Relaxed structures from a DFT study of Ru on Al's site in InAl7N8 (Cm)

They can include metastable forms and reference structures, such as a clean host or a free molecule. Learned potentials proposed many of the starting structures, and made any amorphous part.

A periodic cell (Al55In8N64Ru, charge -2, atomic moments summing to 2.5 μB), relaxed in r2SCAN:
128
Lattice="-10.1702 -6.3149 -0.003 10.1702 -6.3149 0.003 0.0301 -6.3149 10.9582" pbc="T T T"
N -2.972 -9.49 -0.002
In 4.994 -9.491 0.017
Al -0.055 -9.449 0.024
Al -5.069 -6.377 -0.001
In -10.081 -6.284 0.02
In -0.004 -6.318 0.016
N 2.111 -6.278 0.012
Al 5.057 -6.313 0.039
N 7.004 -6.312 0.026
Al -0.043 -3.159 0.05
N 1.914 -3.187 0.036
Ru 2.666 -10.862 0.931
Al -7.611 -7.911 0.948
Al 2.536 -7.89 0.948
Al 7.624 -7.901 0.949
Al -2.542 -11.06 0.955
N -0.679 -10.93 1.02
N -0.694 -7.999 1.034
Al -2.547 -7.908 0.956
N -5.728 -7.821 1.008
N 4.428 -7.747 1.025
N -5.326 -4.946 1.027
N 4.42 -4.851 1.022
Al -2.645 -4.746 0.955
Al 2.538 -4.736 0.961
N -0.714 -4.624 1.016
N -0.668 -1.675 1.011
Al -0.032 -4.718 2.747
N -3.194 -11.073 2.767
Al -0.013 -11.032 2.771
N -8.265 -7.918 2.764
Al -5.103 -7.865 2.751
N -3.192 -7.874 2.77
Al -0.016 -7.919 2.758
N 1.893 -7.897 2.773
Al 5.071 -7.883 2.757
N 6.987 -7.881 2.768
Al 10.159 -7.906 2.753
Al -5.062 -4.76 2.782
N -3.131 -4.759 2.829
Al 5.065 -4.756 2.76
N 1.894 -4.718 2.77
N 1.809 -11.036 3.012
N -0.742 -9.463 3.53
N -5.8 -6.319 3.537
N 4.37 -6.316 3.529
N -0.701 -3.152 3.529
Al -7.587 -9.471 3.649
Al 2.6 -9.491 3.629
Al -2.501 -12.638 3.652
N -0.601 -12.648 3.67
Al 2.477 -12.62 3.661
N -5.662 -9.473 3.664
Al -2.613 -9.47 3.654
N 4.533 -9.469 3.684
Al 7.583 -9.471 3.667
Al -2.482 -6.323 3.668
N -0.568 -6.317 3.675
Al 2.476 -6.318 3.653
N -2.958 -12.63 5.488
Al -0.002 -12.631 5.509
N 1.943 -12.648 5.528
In -10.147 -9.475 5.479
N -8.037 -9.475 5.48
Al -5.1 -9.473 5.514
N -3.152 -9.477 5.51
In 0.049 -9.477 5.459
N 2.153 -9.455 5.5
Al 5.078 -9.472 5.519
N 7.034 -9.475 5.521
In -5.06 -6.319 5.476
N -2.948 -6.326 5.5
Al -0.006 -6.324 5.52
N 1.944 -6.31 5.508
In 5.103 -6.314 5.477
Al -2.521 -14.21 6.434
Al 2.568 -14.208 6.43
Al -2.517 -11.053 6.435
Al 7.648 -11.059 6.442
Al -7.608 -11.048 6.433
Al 2.557 -11.048 6.429
Al -2.517 -7.902 6.443
Al 2.568 -7.895 6.434
N -0.648 -14.096 6.491
N -0.64 -11.16 6.489
N -5.728 -10.939 6.492
N 4.442 -10.942 6.493
N -5.722 -8.007 6.491
N 4.448 -8.005 6.492
N -0.642 -7.793 6.496
N -0.646 -4.857 6.493
N -3.163 -14.236 8.232
Al 0.017 -14.196 8.234
N 1.925 -14.174 8.203
Al 5.094 -14.225 8.239
N -8.254 -11.068 8.224
Al 0.01 -11.066 8.236
N 1.922 -11.063 8.242
Al 10.173 -11.075 8.245
Al -5.071 -11.032 8.238
N -3.152 -11.039 8.241
Al 5.081 -11.04 8.235
N 6.995 -11.046 8.244
N -3.161 -7.909 8.244
Al 0.011 -7.874 8.245
N 1.921 -7.889 8.215
Al 5.095 -7.917 8.227
N -0.675 -12.633 8.999
N -5.778 -9.466 8.972
N 4.386 -9.475 8.998
N -0.692 -6.316 9.02
Al -2.488 -15.796 9.122
N -0.594 -15.793 9.114
Al 2.491 -15.771 9.122
Al -7.549 -12.637 9.117
N -5.621 -12.641 9.109
Al -2.561 -12.645 9.122
Al 2.589 -12.632 9.141
N 4.52 -12.63 9.145
Al 7.598 -12.633 9.145
Al -2.49 -9.473 9.15
N -0.562 -9.474 9.148
Al 2.489 -9.466 9.141
N 1.805 -15.514 10.824
N -7.996 -12.798 10.867
N -3.08 -12.69 10.945
In 5.122 -9.496 10.95
N -2.969 -9.455 10.956

A periodic cell (Al55In8N64Ru, atomic moments summing to 0.8 μB), relaxed in r2SCAN:
128
Lattice="-10.1702 -6.3149 -0.003 10.1702 -6.3149 0.003 0.0301 -6.3149 10.9582" pbc="T T T"
N -2.936 -9.485 0.009
Al -0.056 -9.437 0.028
Al -5.117 -6.364 0.005
N -3.164 -6.324 0.02
In 0.012 -6.314 0.004
N 2.122 -6.299 0.013
Al 5.075 -6.323 0.041
N 7.029 -6.316 0.031
In -5.109 -3.182 0.012
N -2.984 -3.162 0.007
Al -0.022 -3.166 0.04
N 1.928 -3.19 0.027
Al -2.503 -11.062 0.956
Ru 2.409 -11.059 0.963
N -0.593 -10.944 1.016
Al -7.594 -7.956 0.951
N -0.678 -7.991 1.028
Al -2.548 -7.892 0.963
Al 2.558 -7.858 0.978
Al 7.634 -7.902 0.957
N -5.722 -7.823 1.014
N 4.435 -7.784 1.022
N -5.732 -4.915 1
N 4.436 -4.862 1.022
Al -2.547 -4.741 0.95
Al 2.556 -4.742 0.962
N -0.669 -4.627 1.018
N -0.658 -1.696 1.015
N -3.161 -11.07 2.759
Al 5.057 -11.075 2.762
Al -0.028 -11.022 2.799
N -8.258 -7.905 2.757
Al -5.093 -7.879 2.759
N -3.186 -7.873 2.769
Al -0.015 -7.902 2.764
N 1.904 -7.893 2.779
Al 5.085 -7.876 2.762
N 6.997 -7.876 2.767
N -3.192 -4.756 2.759
Al 5.089 -4.757 2.76
Al -0.009 -4.716 2.757
N 1.91 -4.712 2.769
Al -0.008 -1.597 2.756
N 1.857 -10.983 2.949
N -0.729 -9.454 3.531
N -5.804 -6.322 3.527
N 4.382 -6.314 3.529
N -0.71 -3.157 3.524
Al -2.49 -12.635 3.658
N -0.575 -12.636 3.671
Al 2.485 -12.633 3.686
Al -7.573 -9.469 3.656
N -5.651 -9.477 3.667
Al -2.606 -9.465 3.658
N 4.521 -9.47 3.668
Al 7.57 -9.476 3.652
Al 2.606 -9.435 3.689
Al -2.497 -6.313 3.654
N -0.576 -6.306 3.67
Al 2.491 -6.303 3.661
In -5.059 -12.627 5.48
N -2.948 -12.629 5.487
Al -0.007 -12.63 5.522
N 1.943 -12.635 5.526
In -10.148 -9.474 5.473
N -8.035 -9.469 5.484
Al -5.091 -9.472 5.52
N -3.144 -9.473 5.508
In 0.034 -9.468 5.475
N 2.141 -9.456 5.513
Al 5.086 -9.476 5.516
N 7.036 -9.476 5.508
In -5.063 -6.319 5.479
N -2.953 -6.317 5.487
Al -0.007 -6.312 5.518
N 1.949 -6.307 5.511
Al -2.517 -14.209 6.432
Al 2.566 -14.209 6.441
Al 7.652 -11.056 6.438
Al -7.603 -11.044 6.434
Al -2.515 -11.049 6.435
Al 2.565 -11.045 6.441
Al -2.52 -7.894 6.437
Al 2.573 -7.891 6.434
N -0.641 -14.097 6.494
N -0.638 -11.159 6.493
N -5.727 -10.936 6.494
N 4.446 -10.94 6.494
N -5.727 -8.009 6.499
N 4.453 -8.009 6.489
N -0.645 -7.779 6.492
N -0.64 -4.848 6.498
N -3.151 -14.234 8.24
Al 0.009 -14.188 8.235
N 1.924 -14.184 8.241
N -8.24 -11.071 8.243
Al 0.01 -11.068 8.238
N 1.926 -11.071 8.247
Al -5.066 -11.034 8.232
N -3.153 -11.034 8.241
Al 5.095 -11.041 8.235
N 7.01 -11.039 8.246
Al -5.074 -7.916 8.241
N -3.159 -7.912 8.246
Al 0.012 -7.878 8.231
N 1.925 -7.894 8.218
Al 5.109 -7.925 8.225
Al 0.014 -4.756 8.238
N -0.689 -12.63 9.007
N -5.777 -9.479 9.006
N 4.402 -9.477 9.004
N -0.687 -6.315 9.004
Al -2.471 -15.793 9.126
N -0.558 -15.787 9.135
Al 2.507 -15.778 9.12
Al -7.53 -12.659 9.07
N -5.618 -12.643 9.11
Al -2.579 -12.633 9.13
Al 2.612 -12.628 9.141
Al 7.598 -12.633 9.136
Al -2.478 -9.474 9.137
N -0.555 -9.471 9.147
Al 2.508 -9.476 9.133
N 4.535 -12.634 9.151
N 1.9 -15.646 10.945
N -7.979 -12.796 10.855
In 0.078 -6.341 10.945
In 5.15 -9.504 10.95

A periodic cell (Al55In8N64Ru, charge +2, atomic moments summing to 0.9 μB), relaxed in r2SCAN:
128
Lattice="-10.1702 -6.3149 -0.003 10.1702 -6.3149 0.003 0.0301 -6.3149 10.9582" pbc="T T T"
N -2.942 -9.474 0.006
Al -0.123 -9.453 0.017
N 1.897 -9.427 0.02
Al -5.094 -6.356 0.001
N -3.172 -6.31 0.027
N 2.125 -6.314 0.006
Al 5.081 -6.31 0.036
N 7.038 -6.32 0.029
N -2.969 -3.169 0.01
Al -0.021 -3.173 0.034
N 1.932 -3.161 0.027
Ru 2.427 -11.05 0.936
Al -2.539 -11.054 0.959
N -0.621 -10.947 1.012
Al -7.605 -7.968 0.995
N -0.663 -7.993 1.02
Al -2.543 -7.889 0.963
Al 7.632 -7.906 0.966
N -5.743 -7.785 1.011
Al 2.585 -7.828 0.994
N 4.447 -7.787 1.018
N -5.8 -4.866 1.013
N 4.438 -4.85 1.018
Al -2.528 -4.739 0.959
Al 2.559 -4.74 0.959
N -0.656 -4.63 1.017
N -0.651 -1.709 1.022
N -3.161 -11.071 2.763
Al 5.072 -11.073 2.806
Al -0.077 -11.042 2.783
N 1.889 -11.018 2.807
N -8.263 -7.918 2.77
Al -5.086 -7.882 2.762
N -3.178 -7.875 2.763
Al -0.008 -7.908 2.762
N 1.915 -7.905 2.769
Al 5.097 -7.868 2.764
N 7.002 -7.88 2.768
N -3.198 -4.757 2.753
Al 5.088 -4.756 2.761
Al -0.004 -4.723 2.76
N 1.914 -4.719 2.761
Al -0.013 -1.609 2.768
N -0.712 -9.467 3.526
N -5.799 -6.321 3.528
N 4.382 -6.315 3.525
N -0.712 -3.166 3.522
Al 2.504 -12.684 3.696
Al -2.501 -12.637 3.663
N -0.574 -12.639 3.668
Al -7.572 -9.489 3.666
N -5.654 -9.475 3.661
Al -2.606 -9.469 3.66
N 4.522 -9.467 3.667
Al 7.573 -9.477 3.659
Al 2.628 -9.412 3.694
Al -2.491 -6.317 3.655
N -0.571 -6.317 3.662
Al 2.494 -6.301 3.666
In -5.06 -12.631 5.478
N -2.951 -12.631 5.489
Al -0.018 -12.632 5.524
N 1.937 -12.626 5.511
N -8.04 -9.468 5.488
Al -5.09 -9.473 5.515
N -3.141 -9.473 5.508
In 0.015 -9.473 5.483
N 2.129 -9.477 5.491
Al 5.089 -9.475 5.529
N 7.031 -9.475 5.508
In -5.056 -6.319 5.487
N -2.949 -6.316 5.482
Al -0.009 -6.315 5.514
N 1.946 -6.318 5.51
In 0.018 -3.16 5.475
Al -2.52 -14.21 6.433
Al 2.566 -14.209 6.435
Al -2.52 -11.053 6.435
Al 2.569 -11.05 6.444
Al 7.652 -11.054 6.434
Al -7.605 -11.049 6.416
Al -2.52 -7.894 6.432
Al 2.564 -7.897 6.434
N -0.643 -14.1 6.493
N -0.642 -11.165 6.496
N -5.73 -10.94 6.492
N 4.444 -10.94 6.496
N -5.73 -8.009 6.494
N 4.439 -8.008 6.493
N -0.642 -7.781 6.491
N -0.642 -4.85 6.49
N -3.164 -14.224 8.243
Al 0 -14.186 8.23
N 1.919 -14.185 8.247
N -8.248 -11.066 8.239
Al 0.008 -11.07 8.236
N 1.925 -11.071 8.248
Al -5.067 -11.032 8.224
N -3.162 -11.034 8.244
Al 5.095 -11.038 8.237
N 7.009 -11.036 8.243
Al -5.07 -7.908 8.229
N -3.159 -7.918 8.243
Al 0.006 -7.885 8.227
Al 5.098 -7.923 8.228
Al 0.003 -4.752 8.223
N 1.924 -7.88 8.25
Al -7.541 -12.631 9.049
N -0.692 -12.631 9.004
N -5.778 -9.476 9.002
N 4.4 -9.475 9.007
N -0.687 -6.316 8.986
Al -2.485 -15.788 9.117
N -0.561 -15.789 9.132
Al 2.522 -15.779 9.062
N -5.644 -12.632 9.136
Al -2.577 -12.628 9.125
Al 2.621 -12.625 9.133
Al 7.583 -12.633 9.122
Al -2.47 -9.477 9.129
N -0.551 -9.472 9.148
Al 2.514 -9.481 9.132
N 4.54 -12.635 9.151
In -5.037 -9.462 10.938
In -0.034 -6.346 10.939
In -5.03 -15.798 10.952
N -8.013 -12.665 10.952
In 0.041 -12.625 10.952

A periodic cell (Al55In8N64Ru, charge -2, atomic moments summing to 2.5 μB), relaxed in r2SCAN:
128
Lattice="-10.1702 -6.3149 -0.003 10.1702 -6.3149 0.003 0.0301 -6.3149 10.9582" pbc="T T T"
N -2.975 -9.487 0
In 4.986 -9.509 0.029
Al -0.062 -9.442 0.023
Al -5.082 -6.38 0.007
In -10.064 -6.271 0.027
In 0 -6.322 0.013
N 2.112 -6.271 0.01
Al 5.055 -6.319 0.038
N 7.002 -6.314 0.029
Al -0.04 -3.153 0.047
N 1.914 -3.19 0.036
N -3.002 -3.146 0.002
Ru 2.567 -10.844 0.929
Al 2.536 -7.881 0.948
Al 7.626 -7.9 0.949
Al -2.545 -11.059 0.958
N -0.684 -10.924 1.025
N -0.699 -7.994 1.037
Al -7.607 -7.92 0.951
Al -2.553 -7.907 0.96
N -5.725 -7.832 1.016
N 4.425 -7.758 1.023
N -5.412 -4.955 1.031
N 4.42 -4.856 1.023
Al -2.619 -4.745 0.954
Al 2.539 -4.734 0.962
N -0.706 -4.621 1.015
N -0.665 -1.669 1.009
Al -0.03 -4.718 2.748
N -3.194 -11.072 2.77
Al -0.017 -11.031 2.776
N -8.266 -7.921 2.766
Al -5.1 -7.874 2.756
N -3.192 -7.874 2.775
Al -0.019 -7.917 2.76
N 1.891 -7.896 2.772
Al 5.071 -7.885 2.758
N 6.986 -7.882 2.769
Al 10.157 -7.904 2.752
Al -5.07 -4.769 2.777
N -3.138 -4.763 2.817
Al 5.066 -4.758 2.761
N 1.895 -4.717 2.772
N 1.802 -11.037 3.039
N -0.742 -9.461 3.535
N -5.799 -6.327 3.541
N 4.369 -6.319 3.529
N -0.703 -3.152 3.526
Al 2.6 -9.489 3.633
Al -2.502 -12.638 3.652
N -0.603 -12.649 3.674
Al 2.478 -12.625 3.665
Al -7.586 -9.473 3.653
N -5.662 -9.478 3.67
Al -2.611 -9.47 3.656
N 4.532 -9.474 3.681
Al 7.581 -9.473 3.664
Al -2.482 -6.324 3.669
N -0.566 -6.314 3.678
Al 2.477 -6.317 3.652
In -5.065 -12.629 5.475
N -2.956 -12.632 5.489
Al 0 -12.63 5.511
N 1.945 -12.65 5.53
In -10.148 -9.475 5.477
N -8.038 -9.475 5.484
Al -5.097 -9.475 5.518
N -3.149 -9.476 5.512
In 0.053 -9.476 5.461
N 2.157 -9.454 5.503
Al 5.08 -9.475 5.518
N 7.036 -9.476 5.518
In -5.06 -6.322 5.483
N -2.949 -6.325 5.5
Al -0.006 -6.324 5.524
N 1.945 -6.309 5.507
Al -2.52 -14.21 6.435
Al 2.571 -14.207 6.43
Al -2.515 -11.053 6.434
Al 7.648 -11.059 6.444
Al -7.607 -11.048 6.434
Al 2.558 -11.05 6.43
Al -2.516 -7.9 6.444
Al 2.571 -7.894 6.433
N -0.647 -14.095 6.489
N -0.638 -11.159 6.489
N -5.728 -10.94 6.495
N 4.442 -10.943 6.495
N -5.72 -8.011 6.498
N 4.451 -8.007 6.49
N -0.64 -7.792 6.501
N -0.645 -4.856 6.495
N -3.161 -14.235 8.233
Al 0.014 -14.195 8.233
N 1.922 -14.172 8.198
Al 5.095 -14.228 8.247
N -8.253 -11.067 8.225
Al 0.011 -11.068 8.236
N 1.922 -11.061 8.242
Al 10.172 -11.074 8.248
Al -5.071 -11.034 8.24
N -3.152 -11.038 8.239
Al 5.083 -11.041 8.237
N 6.996 -11.046 8.246
N -3.158 -7.91 8.247
Al 0.014 -7.871 8.25
N 1.924 -7.888 8.211
Al 5.098 -7.919 8.228
N -0.68 -12.633 8.999
N -5.781 -9.471 8.984
N 4.386 -9.476 8.997
N -0.688 -6.313 9.029
Al -2.491 -15.796 9.125
N -0.597 -15.792 9.111
Al 2.488 -15.766 9.118
Al -7.546 -12.641 9.115
N -5.618 -12.643 9.109
Al -2.567 -12.643 9.124
Al 2.588 -12.632 9.138
N 4.517 -12.631 9.145
Al 7.6 -12.632 9.148
N -0.562 -9.474 9.145
Al 2.49 -9.464 9.142
Al -2.49 -9.474 9.151
N 1.791 -15.472 10.806
N -7.99 -12.825 10.857
In 5.122 -9.503 10.947
N -3.088 -12.681 10.953

A periodic cell (Al27In4N32Ru, charge +3, net moment 2 μB), relaxed in HSE06:
64
Lattice="-5.0701 6.3149 5.4776 5.0701 6.3149 -5.4776 -5.1002 6.3149 -5.4806" pbc="T T T"
Al -0.037 11.036 -8.2
Al -2.595 9.469 -7.399
N -0.728 9.465 -7.428
Al -2.523 12.623 -7.301
N -0.593 12.629 -7.293
Al -2.623 15.795 -7.299
In 0.036 9.524 -5.518
N 2.117 9.464 -5.459
In -5.087 12.634 -5.477
N -2.985 12.626 -5.477
N -3.169 15.798 -5.453
N 1.906 6.321 -5.444
N -2.98 6.352 -5.443
N -3.152 9.448 -5.436
Al -0.036 12.644 -5.438
Al -5.117 15.78 -5.427
N -0.767 7.792 -4.469
Ru -2.618 7.912 -4.521
Al 2.532 7.888 -4.513
N -5.736 7.985 -4.473
N -5.753 10.948 -4.47
Al -2.509 11.136 -4.471
N -0.651 11.15 -4.463
Al -2.546 14.209 -4.524
N -5.754 14.312 -4.468
N -5.755 17.25 -4.46
N -3.191 4.707 -2.704
Al -0.015 4.758 -2.72
N 1.895 4.753 -2.709
Al -5.204 7.902 -2.71
N -3.172 7.905 -2.744
N 1.885 7.878 -2.717
Al -5.106 11.024 -2.728
N -3.188 11.04 -2.71
Al -0.002 11.076 -2.719
Al -5.093 14.225 -2.735
N -3.188 14.226 -2.719
Al -0.006 7.888 -2.643
N -0.719 6.32 -1.957
N -5.8 9.471 -1.954
N -0.717 12.631 -1.966
Al -7.562 12.641 -1.913
Al -2.505 3.135 -1.83
N -0.581 3.161 -1.817
Al -2.58 6.23 -1.775
N -0.576 9.484 -1.81
Al -2.463 9.564 -1.776
N -5.67 12.629 -1.817
Al -2.615 12.65 -1.83
Al -0.149 3.163 0.025
N -3.156 6.315 0.028
In -5.082 9.465 -0.002
N -2.977 9.472 0.006
Al -5.081 12.57 -0.012
In -0.082 12.6 -0.019
Al -2.527 7.894 0.94
Al -2.533 4.742 0.967
N -5.742 7.789 1.011
Al -7.601 10.977 1.005
Al -2.544 11.046 0.961
N -5.745 11.171 1.009
Al -5.093 7.879 2.747
N -3.165 4.762 2.779
N -3.174 7.877 2.759

A periodic cell (Al27In4N32Ru, charge +2, net moment 1 μB), relaxed in HSE06:
64
Lattice="-5.0701 6.3149 5.4776 5.0701 6.3149 -5.4776 -5.1002 6.3149 -5.4806" pbc="T T T"
Al -0.042 11.039 -8.195
Al -2.609 9.481 -7.371
N -0.737 9.472 -7.428
Al -2.528 12.631 -7.3
N -0.605 12.631 -7.29
Al -2.631 15.793 -7.301
N -2.968 6.304 -5.463
In 0.013 9.495 -5.502
N 2.107 9.47 -5.459
In -5.093 12.637 -5.475
N -2.99 12.635 -5.472
N 1.907 6.324 -5.443
N -3.187 9.501 -5.44
Al -0.041 12.64 -5.437
Al -5.122 15.783 -5.431
N -3.173 15.794 -5.449
N -0.73 7.783 -4.468
Ru -2.648 7.904 -4.55
Al 2.535 7.895 -4.514
N -5.729 7.993 -4.471
N -5.762 10.954 -4.466
Al -2.518 11.122 -4.483
N -0.654 11.153 -4.464
Al -2.55 14.211 -4.52
N -5.759 14.317 -4.465
N -5.756 17.257 -4.461
N -3.195 4.718 -2.702
Al -0.024 4.759 -2.718
N 1.889 4.76 -2.708
Al -5.171 7.906 -2.705
N -3.2 7.93 -2.703
Al -0.027 7.877 -2.675
N 1.881 7.88 -2.717
Al -5.108 11.027 -2.725
N -3.188 11.042 -2.707
Al -0.012 11.074 -2.72
Al -5.102 14.23 -2.729
N -3.192 14.231 -2.712
N -5.81 9.474 -1.953
N -0.719 12.634 -1.96
N -0.726 6.317 -1.948
Al -7.568 12.636 -1.898
Al -2.512 3.148 -1.823
N -0.591 3.162 -1.818
Al -2.595 6.269 -1.788
Al -2.474 9.534 -1.788
N -0.576 9.481 -1.81
N -5.67 12.631 -1.817
Al -2.618 12.647 -1.826
Al -0.118 3.174 0.025
N -3.162 6.323 0.031
In -5.081 9.469 -0.005
N -2.976 9.478 0.012
Al -5.093 12.595 0.006
In -0.056 12.607 -0.015
Al -2.533 7.9 0.948
Al -2.542 4.745 0.962
N -5.744 7.791 1.012
Al -7.602 10.987 1
Al -2.545 11.052 0.962
N -5.741 11.164 1.011
N -3.172 4.762 2.774
Al -5.098 7.883 2.751
N -3.177 7.882 2.767

A periodic cell (Al27In4N32Ru, charge +1), relaxed in HSE06:
64
Lattice="-5.0701 6.3149 5.4776 5.0701 6.3149 -5.4776 -5.1002 6.3149 -5.4806" pbc="T T T"
Al -0.041 11.037 -8.198
Al -2.611 9.486 -7.355
N -0.732 9.472 -7.429
Al -2.53 12.633 -7.301
N -0.609 12.627 -7.288
Al -2.635 15.792 -7.3
Al -0.041 6.289 -5.457
N -3.206 9.543 -5.481
In 0.001 9.474 -5.486
N 2.107 9.472 -5.464
In -5.094 12.638 -5.478
N -2.991 12.644 -5.472
N 1.91 6.321 -5.447
Al -0.042 12.634 -5.436
Al -5.125 15.786 -5.431
N -3.174 15.792 -5.448
N -0.69 7.769 -4.471
Ru -2.671 7.945 -4.517
Al 2.543 7.893 -4.521
N -5.716 7.995 -4.472
N -5.766 10.954 -4.466
Al -2.529 11.109 -4.501
N -0.661 11.153 -4.467
Al -2.551 14.216 -4.52
N -5.759 14.317 -4.465
N -5.762 17.258 -4.461
N -3.193 4.722 -2.708
Al -0.024 4.756 -2.722
N 1.89 4.764 -2.713
Al -5.155 7.907 -2.699
Al -0.027 7.878 -2.704
N 1.889 7.88 -2.718
Al -5.108 11.029 -2.727
N -3.188 11.035 -2.711
Al -0.02 11.075 -2.72
Al -5.104 14.228 -2.726
N -3.193 14.232 -2.714
N -3.211 7.918 -2.641
N -5.816 9.476 -1.953
N -0.728 12.634 -1.96
N -0.721 6.315 -1.949
Al -7.57 12.63 -1.866
Al -2.514 3.155 -1.826
N -0.596 3.161 -1.822
Al -2.597 6.281 -1.79
Al -2.481 9.515 -1.788
N -0.577 9.479 -1.81
N -5.663 12.628 -1.825
Al -2.619 12.642 -1.824
Al -0.091 3.179 0.021
N -3.162 6.317 0.038
In -5.077 9.466 -0.007
N -2.974 9.477 0.019
N -8.05 12.594 -0.013
In -0.011 12.605 -0.018
Al -2.543 4.741 0.963
N -5.742 7.788 1.011
Al -2.535 7.898 0.956
Al -7.603 11.019 0.977
N -5.735 11.149 1.011
Al -2.543 11.057 0.959
N -3.178 4.758 2.771
Al -5.097 7.879 2.754
N -3.176 7.881 2.77

A periodic cell (Al27In4N32Ru, net moment 1 μB), relaxed in HSE06:
64
Lattice="-5.0701 6.3149 5.4776 5.0701 6.3149 -5.4776 -5.1002 6.3149 -5.4806" pbc="T T T"
Al -0.034 11.042 -8.198
N -0.729 9.474 -7.434
Al -2.619 9.48 -7.322
Al -2.526 12.632 -7.295
N -0.61 12.626 -7.285
Al -2.643 15.792 -7.305
In -0.019 9.452 -5.478
N 2.102 9.464 -5.477
N -3.217 9.577 -5.491
In -5.09 12.633 -5.48
N -2.988 12.642 -5.466
N 1.922 6.319 -5.45
Al -0.04 12.625 -5.435
Al -5.122 15.788 -5.433
N -3.175 15.768 -5.449
N -0.657 7.74 -4.476
Ru -2.672 7.889 -4.502
Al 2.553 7.891 -4.526
N -5.698 7.994 -4.468
N -5.77 10.951 -4.47
Al -2.544 11.075 -4.508
N -0.668 11.148 -4.471
Al -2.545 14.207 -4.523
N -5.756 14.316 -4.469
N -5.747 17.268 -4.464
N -3.185 4.735 -2.718
Al -0.02 4.757 -2.724
N 1.895 4.767 -2.708
Al -5.127 7.92 -2.683
Al -0.031 7.875 -2.717
N 1.894 7.874 -2.72
Al -5.103 11.027 -2.733
N -3.188 11.045 -2.704
Al -0.021 11.072 -2.727
Al -5.1 14.231 -2.729
N -3.186 14.236 -2.716
N -3.238 7.963 -2.521
N -5.83 9.487 -1.952
N -0.722 12.634 -1.959
N -0.724 6.315 -1.948
Al -7.565 12.61 -1.89
Al -2.51 3.163 -1.831
N -0.593 3.16 -1.823
Al -2.611 6.317 -1.787
Al -2.488 9.511 -1.782
N -0.573 9.479 -1.808
N -5.65 12.627 -1.844
Al -2.611 12.642 -1.824
N -8.022 12.502 -0.106
Al -0.052 3.181 0.024
N -3.161 6.311 0.049
In -5.058 9.46 -0.018
N -2.959 9.498 0.045
In -10.129 12.611 -0.026
Al -5.11 12.598 0.012
Al -2.545 4.727 0.949
Al -7.597 11.01 0.947
N -5.735 7.786 1.008
Al -2.534 7.903 0.958
N -5.724 11.135 1.008
Al -2.529 11.068 0.971
N -3.184 4.739 2.736
Al -5.091 7.878 2.753
N -3.174 7.878 2.764

A periodic cell (Al27In4N32Ru, charge -1, net moment 2 μB), relaxed in HSE06:
64
Lattice="-5.0701 6.3149 5.4776 5.0701 6.3149 -5.4776 -5.1002 6.3149 -5.4806" pbc="T T T"
Al -0.034 11.041 -8.197
N -0.733 9.475 -7.439
Al -2.634 9.501 -7.321
Al -2.528 12.633 -7.294
N -0.616 12.62 -7.284
Al -2.644 15.796 -7.297
N -3.261 9.699 -5.578
N 1.931 6.32 -5.461
In -0.052 9.429 -5.468
N 2.086 9.46 -5.478
In -5.081 12.622 -5.469
N -2.981 12.67 -5.463
Al -0.034 12.618 -5.438
Al -5.117 15.79 -5.431
N -3.174 15.764 -5.441
N -0.616 7.718 -4.455
Ru -2.689 7.864 -4.471
Al 2.553 7.893 -4.526
N -5.694 8.005 -4.465
N -5.784 10.949 -4.463
Al -2.557 11.071 -4.537
N -0.674 11.147 -4.473
Al -2.54 14.217 -4.522
N -5.756 14.315 -4.471
N -5.74 17.275 -4.467
N -3.189 4.725 -2.711
Al -0.016 4.754 -2.725
N 1.897 4.786 -2.739
Al -5.111 7.919 -2.675
Al -0.026 7.862 -2.716
N 1.905 7.878 -2.713
Al -5.104 11.025 -2.733
N -3.188 11.043 -2.711
Al -0.025 11.068 -2.729
Al -5.104 14.231 -2.728
N -3.189 14.233 -2.718
N -3.255 7.947 -2.428
N -0.72 12.634 -1.959
N -0.714 6.304 -1.934
N -5.833 9.489 -1.947
Al -7.571 12.61 -1.89
Al -2.518 3.161 -1.827
N -0.608 3.154 -1.833
Al -2.607 6.321 -1.798
Al -2.49 9.498 -1.785
N -0.569 9.476 -1.805
N -5.648 12.627 -1.845
Al -2.609 12.638 -1.829
N -8.022 12.445 -0.136
Al -0.022 3.196 0.014
In -5.046 9.459 -0.019
In -10.102 12.625 -0.023
Al -5.114 12.597 0.023
N -3.159 6.297 0.058
N -2.949 9.506 0.051
Al -2.554 4.717 0.947
N -5.728 7.784 1.004
Al -2.534 7.899 0.953
Al -7.598 11.026 0.952
N -5.721 11.125 1.01
Al -2.519 11.079 0.96
N -3.19 4.733 2.731
Al -5.091 7.879 2.752
N -3.175 7.883 2.757
